Relaxed point defects in GePdO4Cu2 (C2/m)

Each is one defect in a periodic cell, named by the atoms that it adds and removes. Nearby atoms may have rearranged, and its site needn't be the most stable one. Unless it was free, the lattice is the bulk crystal's, which may come from another functional.

O in place of one Cu atom (Cu19Ge10O41Pd10, charge -1), loosely relaxed in r2SCAN:
80
Lattice="-4.0184 7.2238 -5.4485 -4.0184 -7.2238 -5.4485 -11.6449 0 1.0493" pbc="T T T"
Ge -8.044 0 -10.891
O -12.866 0 -9.64
Cu -11.027 0.001 -9.547
O -9.185 0.001 -9.323
O -15.003 -1.446 -8.786
O -15.002 1.446 -8.785
Pd -8.947 -1.446 -7.915
Pd -8.946 1.447 -7.915
Pd -14.759 -2.89 -7.384
Pd -14.764 0 -7.379
Pd -14.759 2.89 -7.384
O -8.701 -2.89 -6.504
O -8.741 0 -6.515
O -8.701 2.889 -6.503
Cu -6.858 -5.767 -6.283
Cu -6.846 -2.94 -6.292
Cu -6.847 2.938 -6.29
Cu -6.858 5.766 -6.282
O -5.016 -5.778 -6.175
O -5.01 -2.895 -6.175
O -5.011 2.895 -6.174
O -5.016 5.778 -6.175
O -7.305 -0.002 -6.098
O -4.956 0 -6.15
O -14.519 -4.331 -5.98
O -14.509 -1.452 -5.992
O -14.509 1.451 -5.992
O -14.519 4.33 -5.98
Cu -12.676 -4.329 -5.751
Cu -12.678 -1.438 -5.758
Cu -12.678 1.437 -5.758
Cu -12.676 4.328 -5.75
O -10.841 -4.328 -5.638
O -10.847 -1.433 -5.642
O -10.847 1.433 -5.642
O -10.841 4.329 -5.638
Ge -4.023 -4.324 -5.445
Ge -4.031 -1.412 -5.449
Ge -4.031 1.411 -5.449
Ge -4.023 4.324 -5.445
Ge -9.842 -5.778 -4.921
Ge -9.833 -2.882 -4.923
Ge -9.874 0 -4.859
Ge -9.834 2.883 -4.923
Ge -9.842 5.778 -4.921
Cu -6.986 -1.337 -4.276
Cu -6.99 1.348 -4.263
O -8.847 -4.334 -4.194
O -8.863 -1.44 -4.196
O -8.865 1.44 -4.196
O -8.848 4.333 -4.194
Cu -7.006 -4.325 -4.093
Cu -7.007 4.325 -4.093
O -5.158 -4.332 -3.865
O -5.165 -1.449 -3.861
O -5.166 1.45 -3.86
O -5.158 4.333 -3.864
O -14.667 -5.776 -3.677
O -14.667 -2.88 -3.684
O -14.667 2.878 -3.684
O -14.668 5.775 -3.677
Cu -12.83 -5.774 -3.562
Cu -12.833 -2.883 -3.564
O -14.628 -0.001 -3.619
Cu -12.832 2.884 -3.563
Cu -12.831 5.776 -3.561
Cu -12.821 0 -3.517
O -10.987 -2.885 -3.333
O -10.987 0.001 -3.306
O -10.987 2.886 -3.334
Pd -4.93 -2.884 -2.462
Pd -4.937 0 -2.468
Pd -4.93 2.885 -2.462
Pd -10.742 -1.451 -1.92
Pd -10.743 1.45 -1.921
O -4.69 -1.441 -1.051
O -4.691 1.44 -1.051
O -10.505 -0.001 -0.526
Cu -8.66 -0.001 -0.299
O -6.826 0 -0.191

O in place of one Cu atom (Cu19Ge10O41Pd10, charge -3), loosely relaxed in r2SCAN:
80
Lattice="-4.0184 7.2238 -5.4485 -4.0184 -7.2238 -5.4485 -11.6449 0 1.0493" pbc="T T T"
O -12.892 -0.002 -9.664
Cu -11.057 -0.001 -9.583
O -9.214 0.001 -9.413
O -15.031 -1.413 -8.821
O -15.027 1.416 -8.815
Pd -9.017 -1.451 -7.972
Pd -9.02 1.453 -7.974
Pd -14.762 -2.854 -7.399
Pd -14.72 -0.002 -7.388
Pd -14.765 2.86 -7.395
O -8.802 0.003 -6.718
O -8.712 -2.879 -6.515
O -8.716 2.882 -6.522
Cu -6.86 -5.749 -6.301
Cu -6.86 -2.883 -6.325
Cu -6.865 2.882 -6.325
Cu -6.863 5.75 -6.303
O -5.022 -5.768 -6.237
O -5.011 -2.861 -6.237
O -4.93 0 -6.196
O -5.015 2.86 -6.238
O -5.024 5.771 -6.239
O -14.54 -4.324 -6.012
O -14.416 -1.435 -5.987
O -14.42 1.436 -5.991
O -14.543 4.326 -6.01
Cu -12.696 -4.342 -5.792
Cu -12.563 -1.394 -5.754
Cu -12.569 1.403 -5.757
Cu -12.697 4.346 -5.795
O -10.861 -4.363 -5.679
O -10.862 4.367 -5.686
O -10.74 -1.442 -5.604
O -10.75 1.448 -5.614
Ge -9.856 -5.793 -4.954
Ge -9.859 5.793 -4.955
Ge -9.87 -2.922 -4.921
Ge -9.328 -0.004 -4.887
Ge -9.878 2.92 -4.924
O -7.444 -0.009 -4.786
Ge -15.685 -4.314 -4.451
Ge -15.65 -1.401 -4.432
Ge -15.653 1.403 -4.43
Ge -15.692 4.313 -4.448
O -8.869 -4.406 -4.213
O -8.874 4.404 -4.22
Cu -7.024 -4.291 -4.115
Cu -7.028 4.289 -4.12
O -8.873 -1.731 -3.969
Cu -6.983 -1.682 -4.032
O -8.875 1.723 -3.987
Cu -6.982 1.671 -4.042
O -5.161 -4.3 -3.94
O -5.094 -1.472 -3.867
O -5.096 1.473 -3.864
O -5.166 4.304 -3.94
O -14.685 -5.775 -3.72
O -14.678 -2.886 -3.724
O -14.574 0.003 -3.652
O -14.678 2.887 -3.728
O -14.69 5.773 -3.719
Cu -12.85 -5.79 -3.595
Cu -12.865 -2.901 -3.596
Cu -12.723 0.003 -3.58
Cu -12.865 2.908 -3.595
Cu -12.855 5.787 -3.596
O -11.057 -2.95 -3.342
O -10.867 -0.004 -3.345
O -11.057 2.957 -3.346
Pd -4.871 -2.899 -2.485
Pd -4.897 -0.002 -2.496
Pd -4.864 2.9 -2.481
Pd -10.747 -1.452 -1.979
Pd -10.745 1.448 -1.982
O -4.686 -1.44 -1.075
O -4.683 1.432 -1.071
O -10.511 -0.005 -0.557
Cu -8.672 0 -0.342
O -6.835 0.002 -0.25
Ge -11.666 0 1.003

O in place of one Cu atom (Cu19Ge10O41Pd10, charge -2, atomic moments summing to 1 μB), loosely relaxed in r2SCAN:
80
Lattice="-4.0184 7.2238 -5.4485 -4.0184 -7.2238 -5.4485 -11.6449 0 1.0493" pbc="T T T"
O -12.876 -0.001 -9.689
Cu -11.039 0.001 -9.576
O -9.196 0 -9.377
O -15.017 -1.42 -8.816
O -15.018 1.42 -8.816
Pd -8.98 -1.443 -7.943
Pd -8.982 1.443 -7.943
Pd -14.759 -2.864 -7.402
Pd -14.717 0 -7.393
Pd -14.761 2.864 -7.402
O -8.74 0 -6.652
O -8.71 -2.894 -6.526
O -8.712 2.894 -6.528
Cu -6.869 -5.774 -6.33
Cu -6.861 -2.911 -6.33
Cu -6.862 2.912 -6.33
Cu -6.87 5.774 -6.329
O -5.032 -5.776 -6.222
O -5.019 -2.871 -6.228
O -4.946 0.001 -6.198
O -5.02 2.873 -6.228
O -5.032 5.776 -6.222
O -14.547 -4.324 -6.015
O -14.422 -1.444 -6.003
O -14.423 1.443 -6.003
O -14.548 4.323 -6.015
Cu -12.7 -4.345 -5.798
Cu -12.566 -1.396 -5.759
Cu -12.567 1.398 -5.759
Cu -12.701 4.344 -5.798
O -10.864 -4.367 -5.687
O -10.865 4.368 -5.688
O -10.738 -1.437 -5.597
O -10.741 1.439 -5.601
Ge -9.858 -5.797 -4.961
Ge -9.858 5.797 -4.961
Ge -9.879 -2.934 -4.932
Ge -9.366 -0.001 -4.856
Ge -9.88 2.934 -4.935
O -7.448 -0.002 -4.579
Ge -15.689 -4.319 -4.445
Ge -15.654 -1.401 -4.443
Ge -15.654 1.402 -4.443
Ge -15.69 4.319 -4.445
O -8.865 -4.412 -4.233
O -8.865 4.411 -4.235
Cu -7.021 -4.344 -4.12
Cu -7.021 4.344 -4.12
O -8.864 -1.754 -3.996
Cu -6.998 -1.718 -4.036
Cu -6.997 1.716 -4.04
O -8.863 1.752 -4.003
O -5.165 -4.323 -3.916
O -5.11 -1.473 -3.883
O -5.11 1.474 -3.882
O -5.165 4.324 -3.916
O -14.681 -5.775 -3.726
O -14.686 -2.886 -3.726
O -14.574 0 -3.669
O -14.685 2.887 -3.727
O -14.68 5.774 -3.726
Cu -12.844 -5.787 -3.595
Cu -12.87 -2.901 -3.597
Cu -12.72 0.001 -3.589
Cu -12.87 2.902 -3.595
Cu -12.844 5.789 -3.594
O -11.058 -2.95 -3.346
O -10.848 0.001 -3.347
O -11.056 2.95 -3.347
Pd -4.892 -2.899 -2.495
Pd -4.915 0 -2.518
Pd -4.889 2.9 -2.495
Pd -10.745 -1.456 -1.982
Pd -10.744 1.457 -1.982
O -4.697 -1.437 -1.102
O -4.697 1.437 -1.102
O -10.515 0 -0.573
Cu -8.675 0 -0.35
O -6.838 0 -0.25
Ge -11.663 0 1.01

O in place of one Pd atom (Cu20Ge10O41Pd9, charge -2), loosely relaxed in r2SCAN:
80
Lattice="-4.0184 7.2238 -5.4485 -4.0184 -7.2238 -5.4485 -11.6449 0 1.0493" pbc="T T T"
Ge -8.119 0.024 -10.811
O -12.863 -0.025 -9.681
Cu -11.016 0.002 -9.551
O -9.207 0.018 -9.312
O -14.961 -1.458 -8.799
O -15.039 1.432 -8.791
Pd -8.978 -1.377 -7.894
Pd -14.734 -2.896 -7.39
Pd -14.759 -0.006 -7.4
Pd -14.782 2.88 -7.373
O -8.004 2.112 -7.189
O -9.238 2.813 -6.798
O -8.746 -2.883 -6.488
Cu -6.58 2.813 -6.476
O -8.716 -0.128 -6.411
Cu -6.879 -5.798 -6.307
Cu -6.882 -2.828 -6.32
O -5.027 -2.831 -6.287
Cu -6.875 0.001 -6.29
Cu -6.864 5.73 -6.316
O -5.038 -5.79 -6.237
O -5.004 0.055 -6.186
O -5.005 5.757 -6.169
O -4.842 2.925 -6.142
O -14.547 -4.329 -5.986
O -14.513 -1.433 -6.004
O -14.505 1.431 -5.988
O -14.502 4.33 -5.967
Cu -12.707 -4.342 -5.752
Cu -12.683 -1.464 -5.74
Cu -12.684 1.393 -5.741
Cu -12.681 4.337 -5.746
O -10.873 -4.361 -5.644
O -10.87 -1.494 -5.588
O -10.871 4.321 -5.611
O -10.891 1.363 -5.547
Ge -4.112 -4.321 -5.438
Ge -9.862 2.834 -4.959
Ge -9.818 5.748 -4.967
Ge -9.87 -5.807 -4.935
Ge -9.864 -2.921 -4.899
Ge -9.794 -0.054 -4.939
Ge -15.69 -1.429 -4.445
Ge -15.6 1.453 -4.369
O -8.809 1.447 -4.254
O -8.805 4.275 -4.311
Ge -15.603 4.369 -4.346
O -8.899 -4.38 -4.179
Cu -7.07 -4.345 -4.168
Cu -6.965 1.494 -4.177
Cu -6.966 4.268 -4.188
O -8.873 -1.52 -4.097
Cu -7.021 -1.468 -4.11
O -5.28 -4.289 -4.02
O -5.154 -1.396 -3.929
O -5.119 1.468 -3.865
O -5.131 4.355 -3.861
O -14.701 -5.747 -3.699
O -14.707 -2.872 -3.711
O -14.636 -0.01 -3.688
O -14.637 5.809 -3.65
Cu -12.876 -5.771 -3.562
O -14.592 2.895 -3.613
Cu -12.8 5.797 -3.55
Cu -12.879 -2.898 -3.547
Cu -12.799 -0.023 -3.535
Cu -12.771 2.879 -3.52
O -11.032 -2.914 -3.314
O -10.951 -0.021 -3.304
O -10.928 2.877 -3.325
Pd -5.12 -2.918 -2.593
Pd -4.922 -0.004 -2.486
Pd -4.924 2.914 -2.453
Pd -10.749 -1.455 -1.912
Pd -10.726 1.43 -1.915
O -4.719 -1.49 -1.115
O -4.718 1.435 -1.069
O -10.52 -0.011 -0.514
Cu -8.678 -0.01 -0.304
O -6.838 -0.025 -0.206

O in place of one Pd atom (Cu20Ge10O41Pd9, charge -4), loosely relaxed in r2SCAN:
80
Lattice="-4.0184 7.2238 -5.4485 -4.0184 -7.2238 -5.4485 -11.6449 0 1.0493" pbc="T T T"
Ge -8.136 0.027 -10.863
O -12.903 0.013 -9.665
Cu -11.05 0.018 -9.579
O -9.236 0.027 -9.365
O -15.032 -1.418 -8.807
O -15.08 1.444 -8.779
Cu -16.98 1.44 -8.141
Pd -8.989 -1.329 -7.923
O -6.528 1.443 -7.834
Pd -14.779 -2.878 -7.406
Pd -14.77 0 -7.376
Pd -14.777 2.886 -7.373
O -8.758 -2.854 -6.515
O -8.734 0.004 -6.492
Cu -6.86 0.076 -6.476
Cu -6.871 2.81 -6.474
O -8.742 2.883 -6.497
Cu -6.951 -5.78 -6.318
O -5.12 -5.78 -6.251
Cu -6.894 -2.819 -6.313
Cu -6.892 5.701 -6.314
O -5.042 -2.864 -6.215
O -5.041 5.755 -6.214
O -4.991 -0.015 -6.1
O -4.999 2.908 -6.095
O -14.578 -4.316 -6.026
O -14.527 -1.446 -5.967
O -14.518 1.446 -5.953
O -14.531 4.33 -5.967
Cu -12.748 -4.341 -5.748
Cu -12.694 -1.462 -5.738
Cu -12.682 1.445 -5.737
Cu -12.698 4.347 -5.732
O -10.908 -4.335 -5.636
O -10.869 -1.461 -5.639
O -10.865 1.443 -5.648
O -10.874 4.347 -5.642
Ge -4.118 -4.361 -5.416
Ge -4.036 -1.456 -5.429
Ge -4.021 1.447 -5.425
Ge -4.038 4.345 -5.425
Ge -9.799 0.005 -4.999
Ge -9.8 2.885 -5.001
Ge -9.926 -5.781 -4.908
Ge -9.865 -2.89 -4.928
Ge -9.866 5.773 -4.929
O -8.885 -4.351 -4.214
O -8.872 -1.47 -4.171
Cu -7.014 -1.394 -4.196
O -8.839 1.446 -4.198
Cu -6.994 1.448 -4.188
Cu -7.011 4.275 -4.198
O -8.87 4.358 -4.172
Cu -7.033 -4.351 -4.131
O -14.657 -5.778 -3.921
O -5.219 -4.358 -3.919
O -5.171 -1.485 -3.859
O -5.167 4.377 -3.854
O -5.157 1.445 -3.842
O -14.696 -2.9 -3.689
O -14.695 5.79 -3.69
O -14.645 -0.003 -3.636
O -14.646 2.892 -3.632
Cu -12.866 -2.941 -3.541
Cu -12.812 -0.004 -3.547
Cu -12.812 2.893 -3.548
Cu -12.866 5.834 -3.54
O -11.013 -2.919 -3.353
O -10.966 -0.001 -3.37
O -10.967 2.891 -3.369
Pd -4.979 -3.003 -2.475
Pd -4.967 -0.033 -2.461
Pd -4.968 2.922 -2.461
Pd -10.762 -1.455 -1.955
Pd -10.745 1.442 -1.96
O -4.739 -1.483 -1.066
O -4.786 1.444 -1.071
O -10.558 -0.02 -0.575
Cu -8.727 0.002 -0.301
O -6.886 -0.003 -0.192

O in place of one Pd atom (Cu20Ge10O41Pd9, charge -1, atomic moments summing to 1 μB), loosely relaxed in r2SCAN:
80
Lattice="-4.0184 7.2238 -5.4485 -4.0184 -7.2238 -5.4485 -11.6449 0 1.0493" pbc="T T T"
Ge -8.109 0.023 -10.814
O -12.856 -0.029 -9.693
Cu -11.012 -0.005 -9.553
O -9.205 0.019 -9.308
O -14.959 -1.46 -8.801
O -15.034 1.431 -8.794
Pd -8.969 -1.365 -7.891
Pd -14.733 -2.894 -7.389
Pd -14.756 -0.006 -7.403
Pd -14.782 2.879 -7.375
O -8.02 2.129 -7.226
O -9.258 2.788 -6.81
O -8.733 -2.874 -6.491
Cu -6.596 2.797 -6.474
O -8.713 -0.104 -6.412
Cu -6.879 -5.802 -6.3
Cu -6.876 -2.839 -6.315
O -5.026 -2.831 -6.281
Cu -6.886 0.009 -6.264
Cu -6.866 5.735 -6.312
O -5.042 -5.788 -6.227
O -5.018 0.052 -6.175
O -5.01 5.757 -6.164
O -4.863 2.924 -6.132
O -14.544 -4.328 -5.985
O -14.512 -1.432 -6.003
O -14.514 1.431 -5.988
O -14.507 4.326 -5.966
Cu -12.699 -4.343 -5.758
O -10.864 -4.359 -5.651
Cu -12.68 -1.46 -5.734
Cu -12.69 1.395 -5.739
Cu -12.684 4.331 -5.743
O -10.86 -1.488 -5.599
O -10.868 4.315 -5.622
O -10.894 1.366 -5.543
Ge -4.096 -4.322 -5.445
Ge -9.823 5.746 -4.968
Ge -9.873 -5.81 -4.936
Ge -9.865 -2.918 -4.9
Ge -9.804 -0.049 -4.929
Ge -9.877 2.835 -4.942
Ge -15.678 -1.429 -4.447
Ge -15.601 1.454 -4.367
O -8.807 1.449 -4.255
O -8.801 4.271 -4.321
Ge -15.604 4.369 -4.348
O -8.894 -4.379 -4.188
Cu -7.067 -4.353 -4.18
Cu -6.968 1.501 -4.153
Cu -6.964 4.28 -4.181
O -8.86 -1.513 -4.107
Cu -7.012 -1.46 -4.112
O -5.283 -4.286 -4.025
O -5.154 -1.403 -3.925
O -5.125 1.467 -3.859
O -5.131 4.365 -3.851
O -14.699 -5.747 -3.694
O -14.705 -2.873 -3.701
O -14.64 -0.01 -3.685
Cu -12.869 -5.772 -3.572
Cu -12.871 -2.898 -3.559
O -14.603 2.895 -3.612
O -14.64 5.808 -3.648
Cu -12.8 5.795 -3.552
Cu -12.8 -0.02 -3.534
Cu -12.782 2.881 -3.518
O -11.023 -2.911 -3.317
O -10.951 -0.023 -3.302
O -10.938 2.878 -3.32
Pd -5.114 -2.932 -2.598
Pd -4.92 -0.008 -2.484
Pd -4.924 2.918 -2.452
Pd -10.747 -1.456 -1.909
Pd -10.73 1.427 -1.911
O -4.715 -1.504 -1.125
O -4.712 1.434 -1.075
O -10.522 -0.012 -0.511
Cu -8.677 -0.014 -0.307
O -6.835 -0.029 -0.213

O in place of one Pd atom (Cu20Ge10O41Pd9, charge -3, atomic moments summing to 1 μB), loosely relaxed in r2SCAN:
80
Lattice="-4.0184 7.2238 -5.4485 -4.0184 -7.2238 -5.4485 -11.6449 0 1.0493" pbc="T T T"
Ge -8.134 0.02 -10.865
O -12.898 0.013 -9.659
Cu -11.044 0.016 -9.566
O -9.226 0.025 -9.362
O -15.031 -1.426 -8.794
O -15.094 1.446 -8.775
Cu -17.053 1.438 -8.221
Pd -8.981 -1.333 -7.923
O -6.534 1.429 -7.847
Pd -14.781 -2.882 -7.403
Pd -14.783 0.004 -7.384
Pd -14.784 2.886 -7.384
O -8.753 -2.854 -6.517
O -8.729 0.002 -6.49
Cu -6.86 0.089 -6.471
Cu -6.866 2.792 -6.467
O -8.735 2.884 -6.493
Cu -6.939 -5.781 -6.299
Cu -6.892 -2.836 -6.311
Cu -6.894 5.72 -6.311
O -5.102 -5.779 -6.243
O -5.043 -2.862 -6.218
O -5.044 5.754 -6.217
O -5.001 -0.009 -6.103
O -5.001 2.9 -6.104
O -14.573 -4.314 -6.025
O -14.535 -1.439 -5.985
O -14.526 1.445 -5.968
O -14.537 4.327 -5.984
Cu -12.741 -4.332 -5.751
Cu -12.695 -1.455 -5.754
Cu -12.686 1.445 -5.739
Cu -12.699 4.342 -5.748
O -10.903 -4.335 -5.629
O -10.87 -1.46 -5.633
O -10.867 1.443 -5.634
O -10.874 4.348 -5.634
Ge -4.115 -4.353 -5.418
Ge -4.04 -1.453 -5.433
Ge -4.021 1.445 -5.424
Ge -4.043 4.344 -5.432
Ge -9.799 0.003 -4.998
Ge -9.8 2.886 -4.999
Ge -9.919 -5.78 -4.904
Ge -9.861 -2.889 -4.928
Ge -9.862 5.776 -4.929
O -8.879 -4.35 -4.21
O -8.868 -1.473 -4.17
Cu -7.017 -1.433 -4.15
O -8.844 1.444 -4.194
Cu -7.003 1.448 -4.153
Cu -7.018 4.308 -4.161
O -8.87 4.36 -4.171
Cu -7.025 -4.35 -4.117
O -14.649 -5.778 -3.912
O -5.207 -4.358 -3.915
O -5.169 -1.484 -3.859
O -5.17 4.374 -3.857
O -5.161 1.444 -3.843
O -14.689 -2.897 -3.701
O -14.648 -0.005 -3.651
O -14.65 2.894 -3.65
O -14.69 5.787 -3.701
Cu -12.86 -2.902 -3.557
Cu -12.814 -0.004 -3.554
Cu -12.815 2.893 -3.553
Cu -12.862 5.803 -3.553
O -10.969 -0.007 -3.357
O -10.97 2.896 -3.357
O -11.012 -2.909 -3.345
Pd -4.964 -3.002 -2.474
Pd -4.963 -0.032 -2.462
Pd -4.962 2.92 -2.462
Pd -10.763 -1.453 -1.953
Pd -10.751 1.445 -1.956
O -4.738 -1.482 -1.069
O -4.774 1.444 -1.07
O -10.555 -0.02 -0.576
Cu -8.723 -0.003 -0.303
O -6.885 0 -0.182

O in place of one Ge atom (Cu20Ge9O41Pd10, charge -2), loosely relaxed in r2SCAN:
80
Lattice="-4.0184 7.2238 -5.4485 -4.0184 -7.2238 -5.4485 -11.6449 0 1.0493" pbc="T T T"
O -12.896 0.013 -9.655
Cu -11.072 0.067 -9.515
O -9.304 -0.018 -9.223
O -14.963 -1.437 -8.81
O -15.054 1.462 -8.797
Pd -8.944 1.436 -7.953
Pd -8.97 -1.442 -7.916
Pd -14.719 -2.883 -7.404
Pd -14.769 0.01 -7.407
Pd -14.779 2.894 -7.376
O -5.18 -5.295 -6.57
O -8.7 -2.904 -6.498
O -8.708 0.005 -6.499
O -8.666 2.888 -6.516
Cu -6.891 -5.652 -6.337
Cu -6.843 -2.873 -6.317
Cu -6.863 -0.005 -6.292
Cu -6.815 2.936 -6.284
O -5.02 -2.765 -6.182
O -5.026 0.022 -6.184
Cu -6.812 5.824 -6.211
O -4.979 2.908 -6.121
O -4.95 5.694 -6.118
O -14.484 -4.313 -6.034
O -14.503 -1.417 -6.013
O -14.53 1.436 -5.994
O -14.507 4.327 -5.945
Cu -12.674 -4.33 -5.767
Cu -12.671 -1.448 -5.767
Cu -12.682 1.448 -5.761
O -10.845 -4.33 -5.666
O -10.836 -1.453 -5.658
O -10.84 1.449 -5.67
Cu -12.669 4.328 -5.737
O -10.825 4.329 -5.677
Ge -4.029 1.415 -5.448
Ge -9.886 -5.779 -4.92
Ge -9.842 -2.896 -4.928
Ge -9.843 -0.001 -4.94
Ge -9.829 2.885 -4.948
Ge -9.847 5.78 -4.943
Ge -15.699 -4.378 -4.461
Ge -15.657 -1.438 -4.405
O -8.875 -4.345 -4.184
O -8.852 -1.452 -4.197
O -8.845 1.441 -4.209
Ge -15.517 4.266 -4.232
O -8.844 4.335 -4.216
Cu -7.036 -4.338 -4.101
Cu -7.01 -1.456 -4.103
Cu -7.016 1.431 -4.102
Cu -7.018 4.318 -4.094
O -5.211 -4.31 -3.873
O -5.186 1.424 -3.853
O -5.17 -1.428 -3.848
O -5.2 4.299 -3.841
O -14.671 -2.838 -3.707
O -14.668 -0.017 -3.675
O -14.672 -5.563 -3.595
Cu -12.846 -2.897 -3.574
Cu -12.829 -0.015 -3.577
O -14.625 2.714 -3.625
Cu -12.899 -5.665 -3.543
Cu -12.79 2.819 -3.524
Cu -12.784 5.627 -3.474
O -10.994 -2.903 -3.352
O -10.982 -0.016 -3.374
O -10.942 2.887 -3.359
O -14.505 5.314 -3.226
Pd -4.909 -2.892 -2.474
Pd -4.932 -0.008 -2.449
Pd -4.973 2.873 -2.442
Pd -10.73 -1.456 -1.944
Pd -10.746 1.427 -1.936
O -4.656 -1.443 -1.046
O -4.725 1.426 -1.038
O -10.493 -0.034 -0.644
O -0.292 -0.358 -0.282
Cu -8.734 -0.033 -0.159
O -6.865 -0.009 -0.185

O in place of one Ge atom (Cu20Ge9O41Pd10, charge -4), loosely relaxed in r2SCAN:
80
Lattice="-4.0184 7.2238 -5.4485 -4.0184 -7.2238 -5.4485 -11.6449 0 1.0493" pbc="T T T"
O -12.872 0.022 -9.61
Cu -11.016 0.048 -9.492
O -9.237 0.029 -9.193
O -15.025 -1.443 -8.78
O -15.018 1.441 -8.785
Pd -8.946 -1.417 -7.922
Pd -8.938 1.447 -7.889
Pd -14.75 -2.887 -7.362
Pd -14.759 -0.004 -7.379
Pd -14.719 2.873 -7.376
O -5.163 5.014 -6.664
O -8.694 -2.893 -6.482
O -5.129 -5.376 -6.427
O -8.687 -0.002 -6.443
O -8.646 2.917 -6.443
Cu -6.879 -5.635 -6.306
Cu -6.834 -2.89 -6.273
Cu -6.834 -0.011 -6.262
Cu -6.793 2.827 -6.278
O -4.966 2.738 -6.152
O -5.005 -2.791 -6.13
O -4.992 -0.017 -6.14
O -14.471 -4.296 -5.978
O -14.496 -1.424 -5.97
O -14.467 1.407 -5.968
O -14.401 4.267 -5.992
Cu -12.6 4.308 -5.754
Cu -12.658 -4.333 -5.731
Cu -12.661 -1.445 -5.717
Cu -12.632 1.439 -5.714
O -10.828 -4.324 -5.64
O -10.823 -1.441 -5.64
O -10.798 1.46 -5.631
O -10.79 4.329 -5.627
Ge -4.022 -4.4 -5.435
Ge -3.999 -1.45 -5.408
Ge -9.851 -5.769 -4.896
Ge -9.833 -2.887 -4.91
Ge -9.823 0.004 -4.9
Ge -9.799 2.9 -4.889
Ge -9.853 5.795 -4.876
Ge -15.624 1.402 -4.369
Ge -15.596 4.315 -4.398
O -8.851 -4.335 -4.166
O -8.836 -1.454 -4.175
O -8.825 1.451 -4.155
Cu -7.008 -4.348 -4.072
Cu -7.004 -1.46 -4.085
Cu -6.994 1.45 -4.082
O -8.833 4.368 -4.147
Cu -6.998 4.414 -4.124
O -5.179 4.343 -3.894
O -5.184 -4.3 -3.816
O -5.174 -1.424 -3.815
O -5.159 1.44 -3.836
O -14.651 -2.821 -3.642
O -14.641 -0.015 -3.623
O -14.633 2.799 -3.644
O -14.635 5.559 -3.589
Cu -12.861 5.694 -3.565
Cu -12.853 -5.676 -3.535
O -14.613 -5.522 -3.489
Cu -12.82 -2.879 -3.51
Cu -12.8 -0.008 -3.498
Cu -12.8 2.865 -3.523
O -10.962 -2.903 -3.34
O -10.945 -0.005 -3.349
O -10.951 2.903 -3.335
Pd -4.957 2.917 -2.461
Pd -4.929 -2.882 -2.421
Pd -5.002 0.02 -2.428
Pd -10.638 -1.444 -1.903
Pd -10.69 1.432 -1.894
O -1.254 -0.719 -1.18
O -4.778 -1.425 -1.014
O -4.731 1.477 -1.037
Cu -2.997 -0.983 -0.907
O -10.406 -0.004 -0.608
Cu -8.651 0.015 -0.279
O -6.823 0.014 -0.154

O in place of one Ge atom (Cu20Ge9O41Pd10, charge -1, atomic moments summing to 2.9 μB), loosely relaxed in r2SCAN:
80
Lattice="-4.0184 7.2238 -5.4485 -4.0184 -7.2238 -5.4485 -11.6449 0 1.0493" pbc="T T T"
O -12.895 0.008 -9.643
Cu -11.086 0.031 -9.465
O -9.333 0 -9.147
O -14.989 -1.436 -8.801
O -15.041 1.448 -8.804
Pd -8.984 -1.444 -7.886
Pd -8.967 1.447 -7.9
Pd -14.731 -2.882 -7.396
Pd -14.77 0.008 -7.402
Pd -14.776 2.885 -7.388
O -8.691 -2.919 -6.49
O -8.708 0.002 -6.475
O -8.661 2.915 -6.492
O -5.142 -5.441 -6.44
Cu -6.888 -5.632 -6.299
Cu -6.842 -2.882 -6.286
Cu -6.862 -0.002 -6.285
Cu -6.817 2.922 -6.261
O -5.011 -2.824 -6.167
O -5.025 0.006 -6.177
O -5.029 5.654 -6.221
Cu -6.877 5.768 -6.233
O -4.975 2.897 -6.127
O -14.495 -4.317 -6.018
O -14.514 -1.423 -6.006
O -14.527 1.433 -5.993
O -14.511 4.311 -5.972
Cu -12.679 -4.322 -5.76
Cu -12.676 -1.444 -5.761
Cu -12.678 1.446 -5.754
O -10.845 -4.338 -5.662
O -10.837 1.456 -5.655
Cu -12.674 4.322 -5.75
O -10.834 4.337 -5.662
O -10.84 -1.457 -5.649
Ge -4.024 -4.379 -5.458
Ge -4.02 1.406 -5.445
Ge -9.865 -5.777 -4.918
Ge -9.843 -2.9 -4.925
Ge -9.841 -0.001 -4.933
Ge -9.828 2.898 -4.936
Ge -9.851 5.78 -4.925
Ge -15.663 -1.444 -4.402
Ge -15.532 4.26 -4.279
O -8.861 -4.348 -4.183
O -8.847 -1.458 -4.199
O -8.842 1.451 -4.205
O -8.841 4.348 -4.197
Cu -7.021 -4.332 -4.079
Cu -7.011 -1.455 -4.093
Cu -7.01 1.443 -4.096
Cu -7.008 4.336 -4.082
O -5.195 -4.319 -3.852
O -5.175 1.431 -3.854
O -5.18 4.315 -3.854
O -5.172 -1.431 -3.848
O -14.675 -2.837 -3.693
O -14.664 -0.019 -3.673
Cu -12.871 -5.691 -3.625
O -14.632 -5.562 -3.559
Cu -12.845 -2.872 -3.57
Cu -12.821 -0.01 -3.57
O -14.631 2.743 -3.629
Cu -12.796 2.828 -3.536
Cu -12.806 5.664 -3.54
O -10.999 -2.913 -3.356
O -10.969 -0.007 -3.376
O -10.958 2.909 -3.358
O -14.554 5.455 -3.414
Pd -4.928 -2.888 -2.462
Pd -4.938 -0.001 -2.452
Pd -4.953 2.881 -2.451
Pd -10.677 -1.454 -1.964
Pd -10.689 1.441 -1.96
O -4.697 -1.436 -1.048
O -4.709 1.436 -1.043
O -10.397 -0.008 -0.697
O -0.465 -0.379 -0.344
Cu -8.663 -0.012 -0.273
O -6.832 0 -0.194
